Relaxed surfaces of HfMg2O4 (R-3m)

Miller indices refer to the conventional cell with roughly a = 3.3 Å, c = 25.4 Å. A slab's termination, or an adsorbate's site, needn't be the most stable one. Unless it was free, the lattice is the bulk crystal's, which may come from another functional.

A (0001) slab (2 Hf, 4 Mg and 8 O atoms), relaxed in r2SCAN+rVV10 with the first 5 atoms held:
14
Lattice="3.4585 0 0 -1.7292 2.9951 0 0 0 28.0069" pbc="T T F"
Mg 0 1.997 12.982
O 1.729 0.998 13.059
O 0 1.997 14.948
Hf 1.729 0.998 15.699
O 0 0 16.451
O 0 0 7.388
Hf 0 1.997 8.25
O 1.729 0.998 8.995
O 0 1.997 10.885
Mg 1.729 0.998 10.961
O 1.729 0.998 18.35
Mg 0 0 18.423
Mg 1.729 0.998 20.448
O 0 0 20.516

A (0001) slab (2 Hf, 4 Mg and 8 O atoms), relaxed in r2SCAN+rVV10 with the first 6 atoms held:
14
Lattice="3.4585 0 0 -1.7292 2.9951 0 0 0 27.8821" pbc="T T F"
O 1.729 0.998 10.969
Mg 1.729 0.998 12.934
O 0 1.997 12.857
Mg 0 1.997 14.948
O 1.729 0.998 15.025
O 0 1.997 16.914
Mg 0 0 7.496
O 0 1.997 7.518
O 0 0 9.458
Hf 0 1.997 10.214
Hf 1.729 0.998 17.668
O 0 0 18.424
Mg 0 0 20.386
O 1.729 0.998 20.364

A (0001) slab (3 Hf, 6 Mg and 12 O atoms), relaxed in r2SCAN+rVV10 with the first 9 atoms held:
21
Lattice="3.4585 0 0 -1.7292 2.9951 0 0 0 35.4548" pbc="T T F"
O 1.729 0.998 13.059
O 0 1.997 14.948
Hf 1.729 0.998 15.699
O 0 0 16.451
O 1.729 0.998 18.339
Mg 0 0 18.416
Mg 1.729 0.998 20.43
O 0 0 20.507
O 1.729 0.998 22.396
O 0 0 7.389
Hf 0 1.997 8.251
O 1.729 0.998 8.996
O 0 1.997 10.884
Mg 1.729 0.998 10.961
Mg 0 1.997 12.98
Hf 0 0 23.15
O 0 1.997 23.906
O 0 0 25.804
Mg 0 1.997 25.878
Mg 0 0 27.904
O 0 1.997 27.97
